Relaxed structures from a DFT study of a regular B-N bond near the interface of h-BN on monolayer WSe2

They can include metastable forms and reference structures, such as a clean host or a free molecule. Learned potentials proposed many of the starting structures, and made any amorphous part.

A reaction's end (B84H2N84Se32W16), relaxed in r2SCAN+rVV10:
218
Lattice="13.1978 0 0 0 11.4296 0 0 0 16.7688" pbc="T T T"
Se 1.58 1.128 1.535
Se 4.883 1.127 1.53
Se 8.189 1.125 1.533
Se 11.484 1.131 1.538
Se 3.229 3.994 1.531
Se 6.539 3.988 1.53
Se 9.838 3.993 1.534
Se 13.129 3.99 1.537
Se 1.579 6.85 1.535
Se 4.886 6.847 1.532
Se 8.19 6.849 1.535
Se 11.485 6.847 1.54
Se 3.232 9.699 1.534
Se 6.536 9.702 1.534
Se 9.838 9.701 1.539
Se 13.13 9.705 1.54
W 3.233 0.175 3.193
W 6.536 0.177 3.194
W 9.837 0.176 3.203
W 13.132 0.179 3.204
W 1.583 3.036 3.195
W 4.884 3.037 3.187
W 8.19 3.034 3.192
W 11.483 3.036 3.203
W 3.234 5.899 3.192
W 6.538 5.895 3.193
W 9.836 5.894 3.203
W 13.134 5.893 3.204
W 1.584 8.752 3.203
W 4.886 8.751 3.197
W 8.186 8.752 3.201
W 11.485 8.751 3.207
Se 4.881 1.13 4.846
Se 3.234 3.996 4.845
Se 6.538 3.985 4.843
Se 1.588 1.131 4.861
Se 8.182 1.13 4.859
Se 11.483 1.132 4.87
Se 9.831 3.989 4.866
Se 13.134 3.986 4.866
Se 1.587 6.846 4.867
Se 4.886 6.844 4.857
Se 8.183 6.846 4.864
Se 11.484 6.843 4.871
Se 3.237 9.704 4.864
Se 6.533 9.706 4.863
Se 9.833 9.703 4.871
Se 13.134 9.706 4.872
B 4.428 1.838 8.019
N 5.848 2.11 7.967
N 3.479 2.928 8.001
B 6.315 3.477 8.001
B 3.954 4.295 8.016
N 5.37 4.573 7.971
N 3.956 0.484 8.173
B 6.783 1.029 8.155
B 2.072 2.658 8.179
N 1.131 3.747 8.248
N 7.724 3.748 8.157
B 1.6 5.108 8.24
B 8.196 5.108 8.232
N 3.014 5.38 8.162
B 5.839 5.924 8.162
N 7.252 6.195 8.24
B 4.898 10.824 8.236
N 6.312 11.098 8.23
B 2.543 0.212 8.266
B 9.137 0.212 8.324
N 10.552 0.483 8.345
B 0.187 1.029 8.33
N 1.602 1.301 8.291
N 8.194 1.301 8.275
B 11.024 1.844 8.337
N 12.44 2.116 8.332
B 8.666 2.66 8.253
N 10.08 2.931 8.32
B 12.913 3.476 8.311
B 10.553 4.292 8.322
N 11.968 4.564 8.336
N 9.609 5.381 8.306
B 12.44 5.925 8.349
N 0.657 6.195 8.32
B 3.485 6.74 8.253
B 10.083 6.741 8.344
N 4.898 7.01 8.278
B 1.128 7.557 8.333
B 7.725 7.556 8.307
N 2.543 7.829 8.317
N 9.139 7.83 8.335
B 5.369 8.372 8.313
N 6.783 8.646 8.321
B 3.014 9.191 8.32
B 9.61 9.191 8.343
N 4.428 9.463 8.309
B 0.657 10.008 8.345
B 7.253 10.008 8.3
N 2.071 10.281 8.326
N 8.667 10.28 8.326
B 11.496 10.824 8.349
N 12.912 11.097 8.345
N 11.497 7.013 8.38
B 11.969 8.374 8.368
N 0.186 8.646 8.359
N 11.026 9.463 8.354
H 4.556 3.107 9.951
H 5.259 3.314 9.983
N 9.117 0.218 11.621
B 10.533 0.489 11.602
N 0.167 1.034 11.626
N 11.005 1.85 11.606
B 12.42 2.122 11.617
B 10.061 2.938 11.634
N 12.894 3.482 11.63
N 10.534 4.298 11.617
B 11.949 4.57 11.612
B 9.59 5.386 11.631
N 12.421 5.93 11.605
B 0.638 6.202 11.636
N 10.062 6.746 11.598
B 11.477 7.019 11.593
N 1.108 7.563 11.62
N 7.704 7.562 11.623
B 2.522 7.834 11.644
B 9.118 7.835 11.6
N 5.348 8.378 11.64
N 11.948 8.38 11.588
B 0.165 8.652 11.599
B 6.762 8.652 11.626
N 2.993 9.196 11.633
N 9.59 9.197 11.589
B 11.005 9.469 11.587
N 0.637 10.014 11.605
N 7.232 10.014 11.626
B 2.051 10.286 11.638
B 8.647 10.286 11.61
N 11.476 10.83 11.589
B 12.892 11.102 11.603
N 2.523 0.217 11.7
B 1.58 1.306 11.699
B 8.175 1.306 11.695
N 8.646 2.666 11.697
B 1.109 3.753 11.701
N 1.581 5.114 11.703
N 8.176 5.113 11.697
B 7.233 6.201 11.695
N 3.464 6.745 11.705
B 4.877 7.018 11.703
B 4.407 9.469 11.65
N 4.877 10.831 11.702
B 6.29 11.103 11.697
B 3.935 0.489 11.788
N 6.761 1.035 11.767
N 2.053 2.666 11.772
B 7.705 3.754 11.785
B 2.993 5.386 11.791
N 5.819 5.928 11.769
B 5.821 2.118 11.918
B 3.461 2.937 11.923
B 5.349 4.573 11.92
N 4.404 1.842 11.955
N 6.298 3.483 11.951
N 3.931 4.303 11.959
N 11.48 7.015 14.841
B 2.523 0.212 14.927
B 9.122 0.212 14.883
N 10.536 0.484 14.878
B 0.168 1.029 14.891
N 1.582 1.301 14.898
N 8.18 1.301 14.896
B 11.009 1.844 14.889
N 12.423 2.117 14.895
B 2.053 2.66 14.947
B 8.652 2.661 14.921
N 10.066 2.932 14.899
B 12.894 3.478 14.909
N 1.111 3.75 14.939
B 10.537 4.294 14.902
N 11.951 4.566 14.894
B 1.581 5.111 14.948
B 8.181 5.11 14.943
N 9.595 5.383 14.911
B 12.422 5.927 14.878
N 0.638 6.198 14.907
N 7.237 6.198 14.936
B 3.467 6.744 14.938
B 10.066 6.744 14.876
N 4.88 7.015 14.907
B 1.11 7.559 14.9
B 7.709 7.559 14.905
N 2.524 7.832 14.92
N 9.123 7.832 14.883
B 5.352 8.375 14.907
B 11.951 8.375 14.855
N 0.167 8.647 14.873
N 6.766 8.647 14.9
B 2.995 9.192 14.919
B 9.594 9.193 14.876
N 4.41 9.464 14.925
N 11.009 9.464 14.864
B 0.638 10.008 14.889
B 7.237 10.008 14.911
N 2.052 10.281 14.911
N 8.651 10.281 14.888
B 11.479 10.825 14.876
N 6.295 11.098 14.948
N 12.894 11.098 14.886
N 3.937 0.482 14.972
B 6.767 1.029 14.953
B 4.41 1.843 14.997
N 5.825 2.117 15.008
N 3.467 2.932 14.999
B 6.296 3.478 15
N 7.711 3.75 14.969
B 3.937 4.294 15.002
N 5.351 4.567 15.007
N 2.995 5.384 14.983
B 5.823 5.927 14.951
B 4.881 10.824 14.953

A reaction's end (B84H2N84Se32W16), relaxed in r2SCAN+rVV10:
218
Lattice="13.1978 0 0 0 11.4296 0 0 0 16.7688" pbc="T T T"
Se 0.734 9.407 1.549
Se 2.387 0.834 1.551
Se 5.686 0.841 1.563
Se 8.986 0.839 1.567
Se 12.279 0.837 1.554
Se 0.733 3.689 1.554
Se 4.042 3.69 1.563
Se 7.333 3.689 1.58
Se 10.628 3.693 1.566
Se 2.387 6.548 1.553
Se 5.691 6.543 1.565
Se 8.979 6.548 1.566
Se 12.282 6.546 1.555
Se 4.036 9.404 1.552
Se 7.336 9.409 1.558
Se 10.63 9.406 1.557
W 2.387 2.738 3.217
W 5.684 2.739 3.239
W 8.985 2.74 3.238
W 12.284 2.739 3.222
W 0.736 5.596 3.218
W 4.035 5.596 3.224
W 7.336 5.595 3.238
W 10.635 5.599 3.227
W 2.384 8.455 3.214
W 5.686 8.454 3.22
W 8.984 8.456 3.224
W 12.285 8.454 3.217
W 0.735 11.312 3.215
W 4.035 11.31 3.217
W 7.334 11.312 3.225
W 10.636 11.311 3.224
Se 2.384 0.833 4.88
Se 5.678 0.828 4.889
Se 8.986 0.828 4.892
Se 12.287 0.834 4.886
Se 0.738 3.691 4.883
Se 4.027 3.692 4.89
Se 7.333 3.69 4.915
Se 10.64 3.694 4.893
Se 2.382 6.554 4.881
Se 5.681 6.552 4.889
Se 8.987 6.555 4.893
Se 12.289 6.551 4.885
Se 0.736 9.408 4.88
Se 4.031 9.405 4.88
Se 7.332 9.406 4.887
Se 10.637 9.404 4.886
N 5.533 2.167 8.123
N 5.053 4.654 8.134
N 3.648 0.544 8.189
B 6.455 1.103 8.195
B 4.132 1.906 8.159
N 3.183 3.003 8.229
B 3.655 4.375 8.173
N 2.699 5.457 8.209
B 5.515 5.983 8.194
B 3.175 6.815 8.229
N 4.588 7.09 8.211
B 4.592 10.891 8.23
N 6.008 11.159 8.206
B 2.239 0.28 8.26
B 8.838 0.279 8.283
N 10.252 0.554 8.305
B 13.086 1.098 8.312
N 1.297 1.371 8.294
N 7.892 1.371 8.281
B 10.733 1.907 8.295
N 12.139 2.187 8.308
B 1.776 2.733 8.29
N 9.781 2.999 8.299
B 12.614 3.547 8.324
N 0.824 3.82 8.333
B 10.256 4.365 8.311
N 11.663 4.636 8.319
B 1.294 5.181 8.285
B 7.904 5.225 8.347
N 9.309 5.457 8.297
B 12.136 6 8.315
N 0.348 6.27 8.305
N 6.951 6.267 8.267
B 9.783 6.825 8.294
N 11.192 7.089 8.316
B 0.822 7.631 8.3
B 7.421 7.634 8.268
N 2.233 7.904 8.277
N 8.836 7.905 8.291
B 5.06 8.444 8.263
B 11.665 8.45 8.336
N 6.479 8.716 8.267
N 13.076 8.719 8.326
B 2.708 9.262 8.292
B 9.309 9.267 8.312
N 4.121 9.532 8.298
B 0.353 10.079 8.318
B 6.948 10.078 8.253
N 1.765 10.35 8.296
N 8.366 10.352 8.28
B 11.197 10.894 8.332
N 12.609 11.168 8.326
B 8.39 2.694 8.353
N 10.722 9.536 8.355
B 5.866 3.519 8.709
N 7.449 3.826 8.684
H 7.623 3.861 9.7
H 5.603 3.461 9.879
N 2.338 0.315 11.6
N 8.931 0.315 11.649
B 10.346 0.585 11.624
N 13.176 1.13 11.587
B 1.395 1.403 11.604
N 10.817 1.947 11.63
B 12.234 2.218 11.605
N 1.868 2.763 11.633
N 12.705 3.578 11.602
B 0.925 3.85 11.611
B 11.764 4.667 11.617
N 1.396 5.21 11.609
N 12.234 6.027 11.594
B 0.453 6.298 11.588
N 3.28 6.842 11.628
N 9.875 6.842 11.627
B 11.291 7.115 11.598
N 0.922 7.66 11.578
N 7.519 7.659 11.645
B 2.337 7.931 11.588
B 8.932 7.932 11.623
N 5.164 8.474 11.608
N 11.761 8.476 11.581
B 6.575 8.75 11.618
B 13.177 8.749 11.574
N 2.807 9.293 11.579
N 9.403 9.293 11.6
B 4.221 9.566 11.596
B 10.818 9.565 11.59
N 0.45 10.11 11.572
N 7.047 10.112 11.617
B 1.866 10.383 11.578
B 8.46 10.382 11.621
N 4.693 10.928 11.628
N 11.289 10.927 11.59
B 12.705 11.199 11.581
B 3.753 0.589 11.656
B 7.988 1.399 11.737
B 3.282 3.035 11.72
B 9.877 3.034 11.694
N 10.347 4.394 11.664
B 2.812 5.48 11.659
B 9.405 5.483 11.692
B 7.045 6.302 11.733
B 4.693 7.113 11.656
B 6.104 11.202 11.66
N 6.576 1.133 11.757
N 4.224 1.947 11.761
N 8.46 2.764 11.78
N 3.754 4.394 11.761
N 7.99 5.208 11.778
N 5.635 6.024 11.754
B 5.635 2.223 11.862
B 7.514 3.85 11.924
B 5.166 4.663 11.862
N 6.11 3.58 12.051
N 10.833 9.565 14.845
B 2.349 0.312 14.901
B 8.947 0.312 14.925
N 3.763 0.584 14.934
N 10.362 0.584 14.905
B 13.19 1.128 14.882
N 1.405 1.401 14.888
B 10.834 1.945 14.912
N 12.247 2.218 14.895
B 1.877 2.761 14.898
N 3.29 3.033 14.947
N 9.89 3.033 14.928
B 12.72 3.578 14.886
N 0.935 3.85 14.866
B 10.363 4.394 14.923
N 11.777 4.667 14.901
B 1.406 5.21 14.891
N 2.82 5.482 14.925
N 9.42 5.482 14.933
B 12.247 6.028 14.889
N 0.464 6.299 14.886
B 3.291 6.843 14.918
B 9.891 6.844 14.91
N 4.704 7.116 14.93
N 11.304 7.116 14.878
B 0.934 7.66 14.88
B 7.533 7.66 14.932
N 2.348 7.933 14.892
N 8.948 7.933 14.914
B 5.176 8.476 14.9
B 11.775 8.477 14.856
N 6.59 8.747 14.909
N 13.189 8.748 14.856
B 2.821 9.293 14.878
B 9.42 9.293 14.888
N 4.234 9.565 14.868
B 0.463 10.108 14.865
B 7.062 10.108 14.918
N 1.877 10.381 14.88
N 8.476 10.381 14.912
B 4.705 10.924 14.912
B 11.305 10.925 14.869
N 6.12 11.196 14.935
N 12.719 11.197 14.866
B 6.59 1.128 14.969
N 8.004 1.401 14.953
B 4.233 1.944 14.968
N 5.647 2.217 15.005
B 8.476 2.761 14.953
B 6.119 3.578 14.992
N 7.535 3.851 14.965
B 3.762 4.394 14.962
N 5.176 4.668 15.003
B 8.006 5.211 14.959
B 5.647 6.028 14.971
N 7.063 6.299 14.965

A reaction's end (B84H2N84Se32W16), relaxed in r2SCAN+rVV10:
218
Lattice="13.1978 0 0 0 11.4296 0 0 0 16.7688" pbc="T T T"
Se 0.885 0.868 1.544
Se 4.18 0.872 1.539
Se 7.483 0.864 1.535
Se 10.79 0.871 1.538
Se 2.535 3.731 1.542
Se 5.836 3.729 1.537
Se 9.144 3.73 1.534
Se 12.444 3.73 1.54
Se 0.888 6.59 1.546
Se 4.18 6.585 1.542
Se 7.487 6.591 1.538
Se 10.79 6.586 1.541
Se 2.537 9.441 1.545
Se 5.835 9.438 1.538
Se 9.142 9.438 1.539
Se 12.441 9.442 1.544
W 0.89 2.774 3.208
W 4.186 2.777 3.201
W 7.49 2.775 3.193
W 10.793 2.776 3.198
W 2.537 5.633 3.21
W 5.837 5.636 3.199
W 9.139 5.636 3.199
W 12.438 5.633 3.208
W 0.89 8.492 3.213
W 4.188 8.488 3.208
W 7.489 8.493 3.203
W 10.791 8.489 3.207
W 2.536 11.346 3.208
W 5.832 11.344 3.197
W 9.139 11.345 3.198
W 12.436 11.347 3.208
Se 7.481 0.866 4.846
Se 0.886 0.868 4.874
Se 4.188 0.873 4.864
Se 10.783 0.875 4.864
Se 2.54 3.727 4.872
Se 5.841 3.73 4.851
Se 9.143 3.727 4.851
Se 12.436 3.725 4.871
Se 0.887 6.586 4.877
Se 4.189 6.582 4.872
Se 7.487 6.587 4.864
Se 10.784 6.583 4.87
Se 2.541 9.443 4.877
Se 5.839 9.444 4.869
Se 9.138 9.443 4.868
Se 12.436 9.444 4.877
B 6.969 1.116 8.02
N 8.391 1.389 8.008
N 6.02 2.204 7.967
B 8.859 2.756 8.022
B 6.497 3.571 8.011
N 7.914 3.848 7.98
B 9.327 0.305 8.188
B 4.615 1.933 8.158
N 3.674 3.022 8.235
N 10.269 3.024 8.165
B 4.144 4.383 8.239
B 10.741 4.385 8.239
N 5.559 4.655 8.177
B 8.383 5.2 8.165
N 9.797 5.472 8.236
B 7.442 10.101 8.248
N 6.5 11.19 8.169
B 2.732 0.304 8.337
N 4.146 0.576 8.281
N 10.738 0.576 8.289
B 0.372 1.119 8.338
N 1.788 1.392 8.34
B 11.211 1.936 8.258
N 12.625 2.207 8.317
B 2.259 2.751 8.31
B 13.098 3.568 8.329
N 1.315 3.839 8.339
N 12.154 4.657 8.325
B 1.787 5.2 8.349
N 3.202 5.471 8.315
B 6.03 6.015 8.267
N 7.443 6.285 8.283
B 3.673 6.832 8.335
B 10.269 6.833 8.309
N 5.088 7.104 8.333
N 11.684 7.106 8.35
B 7.913 7.648 8.315
N 9.327 7.922 8.319
B 5.558 8.466 8.327
N 6.972 8.739 8.312
B 9.797 9.285 8.317
N 4.616 9.556 8.329
N 11.211 9.556 8.339
N 8.855 10.376 8.264
B 5.087 10.916 8.26
B 11.682 10.917 8.332
N 13.097 11.188 8.345
B 12.627 6.017 8.358
N 0.844 6.288 8.383
B 1.315 7.649 8.367
N 2.73 7.921 8.355
B 12.155 8.467 8.352
N 0.372 8.738 8.357
B 3.201 9.284 8.351
B 0.844 10.1 8.356
N 2.259 10.373 8.361
H 7.705 2.259 9.959
H 7.114 2.693 9.986
N 2.724 0.282 11.631
N 0.364 1.099 11.611
B 1.78 1.37 11.622
B 12.618 2.187 11.638
N 2.253 2.73 11.634
N 13.091 3.547 11.62
B 1.308 3.818 11.616
B 12.147 4.634 11.634
N 1.78 5.179 11.609
B 3.195 5.45 11.64
N 12.619 5.995 11.603
B 0.836 6.268 11.598
N 3.665 6.812 11.625
N 10.261 6.811 11.628
B 5.079 7.083 11.649
B 11.675 7.084 11.606
N 1.308 7.629 11.594
N 7.905 7.627 11.646
B 2.722 7.901 11.605
B 9.319 7.901 11.633
N 5.55 8.445 11.639
N 12.147 8.446 11.596
B 0.364 8.718 11.594
N 3.194 9.262 11.611
N 9.789 9.263 11.635
B 4.608 9.535 11.645
B 11.204 9.535 11.618
N 0.836 10.079 11.596
B 2.251 10.351 11.609
N 11.674 10.896 11.629
B 13.09 11.168 11.609
B 4.137 0.554 11.705
B 10.732 0.555 11.702
N 11.204 1.915 11.701
B 3.667 3.002 11.706
N 4.138 4.362 11.708
N 10.733 4.362 11.698
B 9.79 5.45 11.698
N 6.021 5.994 11.709
B 7.435 6.266 11.707
B 6.964 8.718 11.658
N 7.434 10.079 11.711
B 8.848 10.352 11.707
N 5.08 10.895 11.708
N 9.318 0.283 11.775
N 4.61 1.914 11.778
B 10.262 3.002 11.787
B 5.55 4.634 11.795
N 8.377 5.176 11.771
B 6.492 11.167 11.798
B 8.379 1.367 11.927
B 6.019 2.183 11.929
B 7.908 3.821 11.921
N 6.961 1.09 11.968
N 8.855 2.731 11.954
N 6.488 3.551 11.958
N 0.841 6.263 14.849
B 2.728 0.277 14.888
B 9.326 0.277 14.946
N 4.141 0.548 14.909
N 10.74 0.549 14.904
B 0.371 1.093 14.899
N 1.785 1.366 14.892
B 11.212 1.909 14.934
N 12.626 2.182 14.916
B 2.256 2.726 14.915
B 13.096 3.543 14.904
N 1.312 3.815 14.899
B 10.741 4.359 14.947
N 12.154 4.632 14.899
B 1.783 5.176 14.888
N 3.197 5.447 14.92
B 6.026 5.992 14.931
B 12.626 5.992 14.871
N 7.44 6.263 14.914
B 3.67 6.808 14.908
B 10.269 6.808 14.915
N 5.084 7.081 14.913
N 11.683 7.081 14.879
B 1.313 7.624 14.868
B 7.912 7.623 14.921
N 2.727 7.896 14.889
N 9.326 7.896 14.918
B 5.555 8.441 14.924
B 12.154 8.441 14.88
N 0.37 8.713 14.876
N 6.969 8.712 14.938
B 3.197 9.257 14.893
B 9.796 9.258 14.913
N 4.611 9.529 14.917
N 11.21 9.529 14.892
B 0.842 10.074 14.881
N 2.255 10.347 14.877
N 8.854 10.347 14.935
B 5.083 10.889 14.94
B 11.682 10.89 14.894
N 13.096 11.162 14.893
B 6.969 1.092 15.008
N 8.385 1.366 15
B 4.612 1.908 14.963
N 6.026 2.181 15.019
B 8.856 2.726 15.002
N 3.67 2.998 14.953
N 10.271 2.998 14.98
B 6.496 3.543 15.003
N 7.911 3.815 15.009
B 4.14 4.359 14.951
N 5.554 4.633 14.967
B 8.382 5.175 14.96
N 9.797 5.447 14.95
B 7.44 10.073 14.958
N 6.497 11.161 14.989

A reaction's end (B84H2N84Se32W16), relaxed in r2SCAN+rVV10:
218
Lattice="13.1978 0 0 0 11.4296 0 0 0 16.7688" pbc="T T T"
Se 3.179 0.809 1.56
Se 6.479 0.818 1.572
Se 9.777 0.815 1.575
Se 13.072 0.814 1.563
Se 1.527 3.666 1.563
Se 4.834 3.666 1.571
Se 8.127 3.666 1.589
Se 11.421 3.668 1.575
Se 3.18 6.525 1.562
Se 6.483 6.519 1.574
Se 9.773 6.525 1.575
Se 13.074 6.522 1.564
Se 1.527 9.382 1.558
Se 4.831 9.381 1.561
Se 8.129 9.384 1.567
Se 11.424 9.382 1.565
W 3.18 2.714 3.225
W 6.476 2.716 3.248
W 9.778 2.715 3.247
W 13.078 2.716 3.231
W 1.53 5.573 3.226
W 4.828 5.571 3.233
W 8.129 5.572 3.248
W 11.428 5.574 3.236
W 3.178 8.431 3.223
W 6.479 8.43 3.229
W 9.778 8.432 3.234
W 13.079 8.429 3.226
W 1.528 11.288 3.223
W 4.828 11.287 3.226
W 8.127 11.288 3.234
W 11.429 11.287 3.232
Se 3.176 0.809 4.888
Se 6.472 0.805 4.897
Se 9.779 0.804 4.901
Se 13.08 0.811 4.894
Se 1.532 3.667 4.891
Se 4.819 3.666 4.899
Se 8.126 3.666 4.924
Se 11.433 3.669 4.902
Se 3.175 6.531 4.89
Se 6.473 6.529 4.899
Se 9.781 6.532 4.902
Se 13.082 6.527 4.894
Se 1.529 9.383 4.889
Se 4.825 9.382 4.889
Se 8.125 9.382 4.896
Se 11.432 9.381 4.894
N 6.202 2.149 8.127
N 5.722 4.636 8.145
N 4.317 0.527 8.202
B 7.124 1.085 8.2
B 4.801 1.888 8.166
N 3.852 2.985 8.233
B 4.324 4.357 8.182
N 3.368 5.439 8.22
B 6.184 5.965 8.204
B 3.844 6.797 8.237
N 5.257 7.073 8.217
B 5.261 10.873 8.241
N 6.677 11.141 8.215
B 2.908 0.262 8.271
B 9.507 0.261 8.29
N 10.921 0.536 8.316
B 0.556 1.08 8.32
N 1.966 1.353 8.3
N 8.561 1.353 8.282
B 11.401 1.889 8.302
N 12.808 2.169 8.316
B 2.445 2.715 8.296
N 10.45 2.981 8.301
B 0.084 3.53 8.333
N 1.493 3.802 8.341
B 10.925 4.347 8.318
N 12.331 4.619 8.329
B 1.963 5.163 8.296
N 9.978 5.439 8.308
B 12.805 5.982 8.325
N 7.62 6.249 8.278
N 1.017 6.252 8.318
B 10.452 6.807 8.302
N 11.861 7.071 8.323
B 1.49 7.613 8.31
B 8.089 7.616 8.276
N 2.901 7.886 8.286
N 9.505 7.887 8.3
B 5.729 8.427 8.268
B 12.334 8.432 8.343
N 0.547 8.701 8.332
N 7.147 8.698 8.271
B 3.376 9.245 8.302
B 9.978 9.249 8.321
N 4.789 9.514 8.307
B 1.022 10.061 8.327
B 7.617 10.06 8.26
N 2.433 10.333 8.307
N 9.035 10.334 8.29
B 11.866 10.876 8.343
N 0.079 11.15 8.336
B 9.059 2.676 8.355
B 8.572 5.206 8.358
N 11.39 9.518 8.364
B 6.535 3.5 8.716
N 8.118 3.806 8.69
H 8.294 3.837 9.706
H 6.274 3.438 9.886
N 2.996 0.307 11.609
B 11.005 0.577 11.632
N 0.637 1.122 11.596
B 2.054 1.395 11.613
N 11.475 1.939 11.638
B 12.892 2.21 11.613
N 2.526 2.754 11.642
N 0.166 3.57 11.611
B 1.583 3.842 11.62
B 12.422 4.658 11.625
N 2.055 5.202 11.617
N 12.893 6.018 11.603
B 1.112 6.29 11.597
N 3.938 6.834 11.637
N 10.533 6.834 11.636
B 11.949 7.107 11.607
N 1.581 7.652 11.587
B 2.996 7.923 11.597
B 9.591 7.924 11.632
N 5.822 8.466 11.617
N 12.42 8.468 11.59
B 0.638 8.741 11.583
B 7.234 8.742 11.627
N 3.466 9.285 11.588
N 10.062 9.285 11.608
B 4.88 9.557 11.605
B 11.477 9.557 11.598
N 1.109 10.102 11.581
N 7.705 10.104 11.625
B 2.525 10.375 11.587
B 9.119 10.374 11.629
N 5.351 10.919 11.636
N 11.948 10.918 11.599
B 0.166 11.19 11.59
N 9.59 0.306 11.656
B 4.411 0.581 11.665
B 8.646 1.391 11.745
B 3.94 3.026 11.728
B 10.535 3.026 11.702
N 11.005 4.386 11.672
B 3.471 5.472 11.667
B 10.064 5.475 11.701
B 7.704 6.293 11.742
B 5.351 7.105 11.665
N 8.177 7.651 11.653
B 6.763 11.194 11.668
N 7.234 1.125 11.764
N 4.883 1.939 11.769
N 9.118 2.756 11.787
N 4.412 4.386 11.768
N 8.648 5.2 11.787
N 6.294 6.016 11.763
B 6.294 2.215 11.87
B 8.173 3.842 11.932
B 5.824 4.655 11.871
N 6.768 3.572 12.059
B 3.005 0.305 14.909
B 9.604 0.305 14.933
N 4.42 0.576 14.939
N 11.018 0.577 14.911
B 0.648 1.121 14.892
N 2.062 1.393 14.901
B 11.49 1.937 14.922
N 12.904 2.21 14.905
B 2.533 2.754 14.909
N 10.546 3.025 14.942
B 0.178 3.571 14.894
N 1.591 3.843 14.874
B 11.019 4.386 14.933
N 12.433 4.659 14.909
B 2.063 5.203 14.896
N 3.476 5.475 14.931
N 10.076 5.475 14.939
B 12.904 6.02 14.897
N 1.12 6.292 14.891
B 3.947 6.836 14.927
B 10.547 6.836 14.919
N 5.361 7.109 14.941
N 11.96 7.109 14.891
B 1.591 7.653 14.888
B 8.19 7.653 14.94
N 3.005 7.925 14.901
N 9.604 7.925 14.922
B 5.832 8.469 14.911
B 12.431 8.469 14.867
N 0.647 8.741 14.869
N 7.246 8.74 14.921
B 3.477 9.286 14.886
B 10.076 9.286 14.896
N 4.89 9.558 14.875
N 11.489 9.558 14.853
B 1.12 10.101 14.874
B 7.718 10.101 14.927
N 2.534 10.374 14.887
N 9.133 10.374 14.92
B 5.362 10.917 14.917
B 11.961 10.917 14.875
N 0.177 11.19 14.873
N 6.776 11.189 14.941
B 7.246 1.121 14.979
N 8.66 1.393 14.966
B 4.89 1.937 14.977
N 6.304 2.21 15.014
B 9.132 2.754 14.964
N 3.946 3.025 14.959
B 6.775 3.571 15
N 8.191 3.843 14.973
B 4.418 4.387 14.971
N 5.833 4.66 15.01
B 8.662 5.203 14.965
B 6.304 6.02 14.979
N 7.719 6.292 14.969
